Relaxed point defects in BiCs3O3 (P213)

Each is one defect in a periodic cell, named by the atoms that it adds and removes. Nearby atoms may have rearranged, and its site needn't be the most stable one. Unless it was free, the lattice is the bulk crystal's, which may come from another functional.

Bi in place of one O atom (Bi9Cs24O23, charge -2, atomic moments summing to 0.6 μB), loosely relaxed in r2SCAN+rVV10:
56
Lattice="9.1257 9.1257 0 9.1257 0 -9.1257 0 9.1257 -9.1257" pbc="T T T"
O 7.22 8.887 -15.965
Bi 16.148 15.96 -15.909
O 14.102 15.926 -15.578
Bi 10.812 11.01 -15.234
Cs 13.531 13.572 -13.932
O 11.385 9.626 -13.713
O 15.964 11.944 -13.398
Cs 8.54 9.201 -13.293
Cs 9.2 13.586 -13.243
O 9.429 6.798 -11.865
Bi 11.49 7.065 -11.753
Cs 6.704 6.42 -11.504
O 11.842 13.994 -11.548
Bi 11.561 16.052 -11.505
O 15.598 9.513 -11.393
Bi 15.921 11.554 -11.359
O 6.325 9.353 -11.328
Cs 11.481 11.097 -11.237
Bi 6.622 11.406 -11.156
O 8.832 2.359 -11.045
O 8.651 11.384 -10.71
O 11.61 7.611 -9.735
O 2.376 7.148 -9.464
Cs 8.831 8.635 -9.449
Cs 9.435 13.991 -9.382
Cs 9.655 4.777 -9.31
Cs 13.511 5.469 -9.145
Cs 5.012 8.34 -8.892
Cs 14.094 9.083 -8.901
Cs 4.287 4.794 -8.778
O 7.017 6.128 -8.756
O 7.059 15.668 -8.834
Bi 3.843 11.491 -7.826
O 13.398 11.387 -7.283
Bi 11.341 11.268 -7.078
Cs 7.139 2.669 -6.956
Cs 7.512 11.408 -7.047
O 10.891 13.276 -6.919
O 7.623 8.58 -6.812
O 9.265 5.615 -6.668
Bi 7.18 6.497 -6.672
Cs 11.207 7.426 -6.718
Cs 2.117 7.147 -6.567
O 4.861 6.685 -6.492
O 11.3 10.791 -5.07
Cs 4.844 0.314 -4.875
Cs 4.342 4.345 -4.911
Cs 5.069 9.21 -4.948
Cs 0.371 4.271 -4.307
Cs 8.908 9.328 -4.258
O 6.71 2.692 -4.065
O 9.51 6.992 -2.636
O 2.844 5.035 -2.486
Cs 6.715 6.764 -2.537
Cs 2.533 2.147 -2.272
Cs 9.031 8.967 -0.205

Bi in place of one O atom (Bi9Cs24O23, charge -4, atomic moments summing to 0.4 μB), loosely relaxed in r2SCAN+rVV10:
56
Lattice="9.1257 9.1257 0 9.1257 0 -9.1257 0 9.1257 -9.1257" pbc="T T T"
O 7.229 8.84 -16.036
Bi 16.054 15.863 -15.92
O 13.959 16.004 -15.763
Bi 10.921 10.97 -14.893
Cs 13.602 13.653 -14.011
O 11.384 9.274 -13.539
Cs 8.468 9.132 -13.359
O 15.986 11.961 -13.381
Cs 9.202 13.589 -13.197
O 9.437 6.81 -11.817
Bi 11.494 7.077 -11.783
Cs 6.724 6.402 -11.475
O 11.857 14.008 -11.498
Bi 11.599 16.066 -11.503
O 15.626 9.549 -11.42
O 6.272 9.394 -11.298
Bi 15.916 11.587 -11.348
Cs 11.49 11.061 -11.239
Bi 6.593 11.439 -11.153
O 8.822 2.426 -11.009
O 8.612 11.419 -10.645
O 11.594 7.649 -9.756
O 2.383 7.192 -9.469
Cs 8.835 8.642 -9.441
Cs 9.368 14.061 -9.371
Cs 9.733 4.764 -9.28
Cs 13.598 5.438 -9.238
O 7.059 15.884 -8.965
Cs 5.005 8.351 -8.854
Cs 14.136 9.034 -8.913
Cs 4.279 4.816 -8.794
O 7.007 6.053 -8.728
Bi 3.784 11.498 -7.823
O 13.426 11.408 -7.286
Bi 11.367 11.248 -7.114
Cs 7.491 11.422 -7.069
Cs 7.252 2.611 -6.953
O 10.899 13.253 -6.946
O 7.602 8.515 -6.787
Bi 7.169 6.441 -6.655
Cs 11.176 7.445 -6.744
O 9.262 5.613 -6.629
Cs 2.068 7.17 -6.587
O 4.829 6.691 -6.479
O 11.296 10.744 -5.113
Cs 5.061 9.231 -4.966
Cs 4.911 0.252 -4.95
Cs 4.343 4.327 -4.927
Cs 0.316 4.347 -4.348
Cs 8.892 9.338 -4.27
O 6.734 2.693 -4.069
O 9.555 7.035 -2.661
O 2.78 4.99 -2.525
Cs 6.753 6.815 -2.548
Cs 2.53 2.133 -2.261
Cs 9.06 9.029 -0.119

Bi in place of one Cs atom (Bi9Cs23O24, charge +4), loosely relaxed in r2SCAN+rVV10:
56
Lattice="9.1257 9.1257 0 9.1257 0 -9.1257 0 9.1257 -9.1257" pbc="T T T"
Bi 11.286 11.283 -16.091
O 16.296 17.949 -16.011
Bi 16.046 15.89 -15.88
O 14.002 15.917 -15.52
Cs 13.333 13.325 -14.051
O 11.372 10.897 -14.049
Cs 8.893 9.377 -13.685
O 15.923 11.843 -13.383
Cs 9.488 13.377 -13.379
O 7.058 11.539 -12.922
Cs 6.29 6.284 -11.963
O 9.066 7.327 -11.594
O 11.859 13.996 -11.46
Bi 11.5 16.04 -11.485
O 15.414 9.479 -11.361
Bi 11.173 7.301 -11.274
Bi 15.891 11.491 -11.34
O 11.532 5.324 -11.192
Cs 11.752 11.201 -11.175
O 17.948 11.364 -11.078
O 6.663 9.056 -10.934
Bi 6.971 11.166 -10.949
O 8.928 10.456 -10.383
Bi 8.435 8.436 -9.82
Cs 9.371 4.566 -9.355
O 11.366 16.289 -9.428
O 10.452 7.866 -9.32
Cs 9.47 13.93 -9.347
O 7.328 6.661 -9.193
Cs 4.562 8.894 -8.886
Cs 4.316 4.853 -8.831
Cs 13.379 4.869 -8.763
Cs 13.933 8.905 -8.784
O 6.89 15.409 -8.765
O 7.86 8.932 -7.803
O 4.201 11.363 -7.358
Bi 7.303 6.977 -7.084
O 13.457 11.435 -7.128
Cs 7.081 11.747 -7.051
Cs 7.09 2.467 -6.98
O 10.898 4.199 -6.884
Bi 11.394 11.389 -6.853
O 11.122 13.452 -6.813
Cs 2.149 7.085 -6.657
O 5.326 7.059 -6.723
Cs 11.205 7.069 -6.503
Cs 4.875 9.482 -4.875
Cs 4.856 0.291 -4.806
Cs 4.345 4.339 -4.782
O 11.444 11.127 -4.79
Cs 0.29 4.316 -4.269
Cs 8.908 9.463 -4.321
O 9.489 6.889 -2.842
Cs 6.678 6.671 -2.449
Cs 2.471 2.15 -2.031
Cs 8.822 8.818 -0.303

Bi in place of one Cs atom (Bi9Cs23O24, charge +2), loosely relaxed in r2SCAN+rVV10:
56
Lattice="9.1257 9.1257 0 9.1257 0 -9.1257 0 9.1257 -9.1257" pbc="T T T"
Bi 11.285 11.281 -16.091
O 7.22 8.801 -15.97
Bi 16.051 15.875 -15.881
O 14.009 15.925 -15.514
O 11.39 10.889 -14.055
Cs 13.355 13.35 -14.029
Cs 8.888 9.377 -13.563
O 15.927 11.862 -13.372
Cs 9.461 13.329 -13.34
O 6.884 11.616 -13.11
Cs 6.378 6.377 -11.868
O 9.142 7.233 -11.494
O 11.872 14.007 -11.452
Bi 11.503 16.048 -11.5
O 11.613 5.144 -11.37
Bi 11.272 7.163 -11.356
O 15.464 9.466 -11.388
Bi 15.876 11.496 -11.331
Cs 11.701 11.157 -11.169
Bi 6.885 11.271 -11.091
O 8.802 2.284 -11.027
O 6.763 9.139 -11.026
O 8.892 11.021 -10.697
Bi 8.526 8.52 -9.734
Cs 9.376 4.7 -9.364
O 2.284 7.216 -9.448
O 11.019 7.557 -9.351
Cs 9.441 13.917 -9.369
O 7.231 6.763 -9.109
Cs 4.693 8.885 -8.877
Cs 4.317 4.843 -8.833
Cs 13.331 4.908 -8.796
Cs 13.922 8.885 -8.814
O 6.869 15.457 -8.783
O 4.194 11.383 -7.366
O 7.543 8.893 -7.221
O 13.424 11.405 -7.173
Cs 7.089 11.7 -7.097
Cs 7.087 2.468 -6.975
Bi 7.163 6.883 -6.977
O 10.888 4.191 -6.868
Bi 11.365 11.364 -6.879
O 11.076 13.422 -6.842
Cs 2.155 7.083 -6.656
O 5.142 6.871 -6.638
Cs 11.156 7.076 -6.546
Cs 4.915 9.455 -4.927
Cs 4.852 0.287 -4.805
Cs 4.352 4.344 -4.776
O 11.416 11.078 -4.822
Cs 0.292 4.309 -4.276
Cs 8.889 9.44 -4.335
O 9.476 6.869 -2.796
Cs 6.666 6.66 -2.465
Cs 2.472 2.152 -2.037
Cs 8.819 8.815 -0.308

Bi in place of one Cs atom (Bi9Cs23O24, charge +3, atomic moments summing to 0.9 μB), relaxed in r2SCAN+rVV10:
56
Lattice="9.1257 9.1257 0 9.1257 0 -9.1257 0 9.1257 -9.1257" pbc="T T T"
Bi 11.29 11.287 -16.084
O 16.309 17.942 -16.004
Bi 16.047 15.886 -15.876
O 14.001 15.923 -15.531
O 11.375 10.903 -14.044
Cs 13.351 13.343 -14.032
Cs 8.879 9.374 -13.628
O 15.928 11.835 -13.384
Cs 9.483 13.373 -13.374
O 7.009 11.603 -13.003
Cs 6.342 6.336 -11.912
O 9.12 7.216 -11.626
O 11.848 13.996 -11.453
Bi 11.504 16.043 -11.488
O 15.432 9.478 -11.361
Bi 11.21 7.236 -11.332
Bi 15.887 11.496 -11.338
O 11.6 5.245 -11.243
Cs 11.724 11.177 -11.165
O 8.815 2.247 -11.062
O 6.632 9.111 -11.046
Bi 6.91 11.204 -11.014
O 8.887 10.654 -10.459
Bi 8.477 8.477 -9.778
Cs 9.371 4.628 -9.372
O 10.649 7.787 -9.358
O 11.376 16.305 -9.433
Cs 9.459 13.92 -9.349
O 7.216 6.63 -9.139
Cs 4.627 8.878 -8.885
Cs 4.324 4.856 -8.834
Cs 13.376 4.874 -8.768
Cs 13.923 8.902 -8.795
O 6.891 15.425 -8.768
O 7.785 8.894 -7.606
O 4.204 11.367 -7.351
O 13.453 11.431 -7.142
Cs 7.091 11.724 -7.077
Cs 7.099 2.471 -6.971
Bi 7.24 6.918 -7.049
O 10.904 4.202 -6.88
Bi 11.393 11.389 -6.855
O 11.108 13.449 -6.815
O 5.25 7.008 -6.656
Cs 2.159 7.094 -6.651
Cs 11.181 7.081 -6.527
Cs 4.878 9.48 -4.878
Cs 4.86 0.286 -4.799
Cs 4.357 4.349 -4.771
O 11.441 11.111 -4.795
Cs 0.291 4.322 -4.262
Cs 8.908 9.456 -4.33
O 9.487 6.891 -2.825
Cs 6.674 6.67 -2.451
Cs 2.473 2.157 -2.025
Cs 8.822 8.817 -0.305

Bi in place of one Cs atom (Bi9Cs23O24, charge +1, atomic moments summing to 0.6 μB), relaxed in r2SCAN+rVV10:
56
Lattice="9.1257 9.1257 0 9.1257 0 -9.1257 0 9.1257 -9.1257" pbc="T T T"
Bi 11.318 11.284 -16.096
O 7.235 8.791 -15.971
Bi 16.047 15.87 -15.884
O 14.002 15.929 -15.533
O 11.418 10.924 -14.06
Cs 13.38 13.355 -14.024
Cs 8.903 9.378 -13.553
O 15.931 11.902 -13.333
Cs 9.454 13.321 -13.345
O 6.754 11.693 -13.208
Cs 6.362 6.453 -11.815
O 9.11 7.242 -11.498
O 11.912 14.02 -11.459
Bi 11.517 16.055 -11.539
Bi 11.427 7.072 -11.439
O 11.608 5.015 -11.301
O 15.498 9.487 -11.348
Bi 15.886 11.518 -11.297
O 6.741 9.224 -11.168
Cs 11.691 11.123 -11.189
Bi 6.87 11.325 -11.18
O 8.808 2.301 -10.98
O 8.915 11.314 -10.966
Bi 8.667 8.428 -9.794
O 2.359 7.286 -9.499
Cs 9.387 4.705 -9.354
O 10.759 7.629 -9.408
Cs 9.431 13.928 -9.408
O 7.321 6.832 -9.001
Cs 4.819 8.878 -8.858
Cs 4.297 4.819 -8.836
Cs 13.37 4.874 -8.825
Cs 13.899 8.852 -8.834
O 6.875 15.48 -8.791
O 4.23 11.368 -7.363
O 13.378 11.375 -7.234
Cs 7.118 11.629 -7.063
Cs 7.056 2.465 -6.986
O 10.943 4.2 -6.89
Bi 7.145 6.831 -6.855
Bi 11.327 11.334 -6.896
O 11.025 13.39 -6.883
Cs 2.154 7.071 -6.695
O 7.342 8.853 -6.731
O 5.107 6.713 -6.637
Cs 11.154 7.06 -6.563
Cs 4.908 9.404 -4.867
Cs 4.845 0.297 -4.828
Cs 4.303 4.329 -4.777
O 11.406 11.067 -4.838
Cs 8.906 9.443 -4.258
Cs 0.308 4.349 -4.241
O 9.477 6.853 -2.761
Cs 6.647 6.657 -2.475
Cs 2.488 2.101 -2.026
Cs 8.834 8.81 -0.297

One Cs vacancy (Bi16Cs47O48, charge -1), relaxed in r2SCAN+rVV10:
111
Lattice="9.1257 -9.1257 -9.1257 9.1257 9.1257 -9.1257 9.1257 -9.1257 9.1257" pbc="T T T"
O 16.436 -0.358 -15.927
Cs 20.254 -2.071 -15.83
Bi 16.083 -2.389 -15.651
Cs 18.58 -4.863 -13.368
O 18.608 -2.219 -11.853
Cs 15.756 -2.487 -11.603
Bi 11.516 -2.181 -11.512
O 11.857 -4.227 -11.448
O 21.008 -4.201 -11.44
O 15.509 0.351 -11.361
O 11.985 4.894 -11.449
Bi 15.88 -6.725 -11.292
Cs 20.82 -7.068 -11.17
Cs 11.615 2.092 -11.209
O 17.922 -6.788 -10.938
O 11.449 -1.823 -9.472
Cs 9.404 -4.292 -9.39
Cs 18.538 -4.283 -9.386
Cs 17.949 -0.294 -9.415
Cs 13.955 -9.387 -8.845
Cs 13.388 -4.27 -8.827
O 16.033 -2.749 -8.786
Cs 13.95 -0.262 -8.844
Cs 13.389 4.844 -8.806
O 13.354 -6.882 -7.289
O 22.438 -6.923 -7.339
O 13.341 2.232 -7.295
Cs 16.187 -6.629 -7.053
Cs 7.082 2.57 -7.069
Bi 11.312 -6.937 -6.936
Bi 20.402 -6.945 -6.949
O 10.96 -4.894 -6.885
O 20.073 -4.897 -6.882
Bi 11.301 2.152 -6.941
O 10.91 4.189 -6.924
O 16.423 -9.473 -6.799
O 7.313 -0.328 -6.791
O 16.406 -0.344 -6.813
Bi 6.959 -2.37 -6.728
Bi 16.049 -2.386 -6.742
Cs 20.34 -11.207 -6.637
Cs 11.194 -2.063 -6.632
O 13.999 -2.318 -6.461
O 14.018 -11.447 -6.394
O 23.143 -11.446 -6.267
Cs 13.978 -8.826 -4.862
Cs 23.095 -8.805 -4.861
O 11.369 -7.283 -4.893
O 20.484 -7.294 -4.908
Cs 22.555 -4.847 -4.857
Cs 4.881 0.33 -4.868
O 11.372 1.828 -4.894
Cs 13.476 -4.774 -4.775
Cs 14.014 0.264 -4.77
Cs 13.395 4.304 -4.846
Cs 8.863 -8.844 -4.295
Cs 17.987 -8.844 -4.301
O 15.933 -6.46 -4.251
Cs 9.424 -4.858 -4.272
Cs 8.865 0.291 -4.286
Cs 17.864 0.26 -4.255
O 6.806 -6.394 -4.234
Cs 18.514 -4.771 -4.236
O 6.813 2.757 -4.208
O 18.894 -2.128 -2.999
O 9.465 -2.212 -2.754
O 18.601 -11.356 -2.745
Cs 15.761 -11.603 -2.493
Cs 6.644 -2.491 -2.489
Bi 11.523 -11.285 -2.369
Bi 2.6 -2.166 -2.39
Bi 11.507 -2.193 -2.385
O 11.791 -4.244 -2.321
Bi 15.862 -15.647 -2.167
O 15.5 -8.785 -2.218
Bi 6.738 -6.733 -2.189
Bi 15.865 -6.741 -2.201
O 6.399 0.358 -2.226
Cs 11.621 -7.049 -2.065
O 15.251 0.649 -2.127
Cs 2.425 2.009 -2.073
O 17.893 -15.927 -1.816
O 8.777 -6.798 -1.826
O 17.906 -6.815 -1.843
Cs 17.681 -0.569 -0.569
Cs 18.508 -4.255 -0.388
O 2.324 -1.817 -0.359
O 11.459 -10.937 -0.326
Cs 17.953 -9.414 -0.3
Cs 9.404 -4.298 -0.265
O 11.431 -1.838 -0.343
Cs 8.833 -0.297 -0.296
Cs 13.383 -13.368 0.328
Cs 13.965 -9.384 0.289
Cs 13.478 -4.234 0.261
O 6.888 -2.741 0.348
Cs 13.995 -0.386 0.259
O 16.025 -11.852 0.357
O 16.122 -2.997 0.643
O 13.354 -6.876 1.822
Cs 16.18 -15.828 2.004
Cs 7.043 -6.635 2.093
Bi 11.307 -6.947 2.152
O 10.955 -4.906 2.228
Bi 6.937 -2.388 2.39
Cs 11.177 -11.17 2.567
O 14.043 -11.438 2.758
O 11.328 -7.332 4.189
Cs 13.405 -4.854 4.303
Cs 9.446 -4.858 4.845
O 6.805 -6.264 4.893
